Relaxed structures: P42/mnm SnO2(100) on P42/mnm CoF2(100)

1 cell of SnO2(100) on 1 of CoF2(100), with [001] along [001]; the film is strained by −0.8% and −2.5% in the plane and +2.1% along its normal. The learned potential PET-MAD placed the film on the substrate, for up to three pairs of terminations. DFT then relaxed up to 6 Å on each side of the interface, with the rest of the substrate held and the rest of the film rigid, and the same atoms of each slab alone.

The interface (8 Co, 16 F, 16 O and 8 Sn atoms), relaxed in r2SCAN+rVV10:
48
Lattice="3.1789 0 0 0 4.6316 0 0 0 51.2" pbc="T T F"
F 3.176 1.695 6.742
Co 1.587 2.273 7.697
F 0 3.332 8.574
F 1.589 0.962 9.194
Co 3.178 0.003 10.074
F 1.588 3.704 10.973
F 0 1.393 11.509
Co 1.589 2.316 12.415
F 0 3.226 13.325
F 1.589 0.91 13.821
Co 0 0 14.731
F 1.589 3.721 15.641
F 0 1.405 16.136
Co 1.589 2.316 17.047
F 0 3.226 17.957
F 1.589 0.91 18.452
Co 0 0 19.363
F 1.589 3.732 20.293
F 3.178 1.422 20.762
Co 1.588 2.307 21.7
F 3.178 3.182 22.643
F 1.588 0.838 23.058
Co 3.178 4.623 24.025
F 1.588 3.588 24.941
O 3.178 1.274 25.473
Sn 1.588 2.105 26.426
O 3.178 3.087 27.313
O 1.589 0.744 27.947
Sn 3.179 4.434 28.852
O 1.589 3.507 29.773
O 3.178 1.197 30.344
Sn 1.589 2.111 31.272
O 3.178 2.983 32.24
O 1.589 0.666 32.728
Sn 0 4.427 33.698
O 1.59 3.553 34.663
O 0 1.239 35.156
Sn 1.589 2.111 36.124
O 3.178 2.983 37.092
O 1.589 0.666 37.581
Sn 0 4.427 38.55
O 1.59 3.509 39.469
O 3.176 1.189 40.059
Sn 1.587 2.122 40.974
O 3.176 3.097 41.85
O 1.588 0.847 42.567
Sn 3.176 4.374 43.423
O 1.587 3.758 44.457

The strained slab of P42/mnm SnO2(100) alone (16 O and 8 Sn atoms), relaxed in r2SCAN+rVV10:
24
Lattice="3.1789 0 0 0 4.6316 0 0 0 33.6" pbc="T T F"
O 3.178 1.429 7.262
Sn 1.589 2.052 8.292
O 3.178 3.163 9.146
O 1.589 0.781 9.863
Sn 3.178 4.433 10.739
O 1.589 3.5 11.656
O 3.178 1.188 12.239
Sn 1.589 2.107 13.161
O 3.178 2.979 14.129
O 1.589 0.662 14.617
Sn 3.178 4.423 15.586
O 1.59 3.549 16.552
O 3.178 1.235 17.045
Sn 1.589 2.107 18.013
O 3.178 2.979 18.981
O 1.589 0.662 19.469
Sn 3.178 4.423 20.439
O 1.59 3.504 21.358
O 3.176 1.185 21.947
Sn 1.587 2.118 22.863
O 3.176 3.093 23.739
O 1.588 0.843 24.456
Sn 3.176 4.37 25.312
O 1.587 3.754 26.346
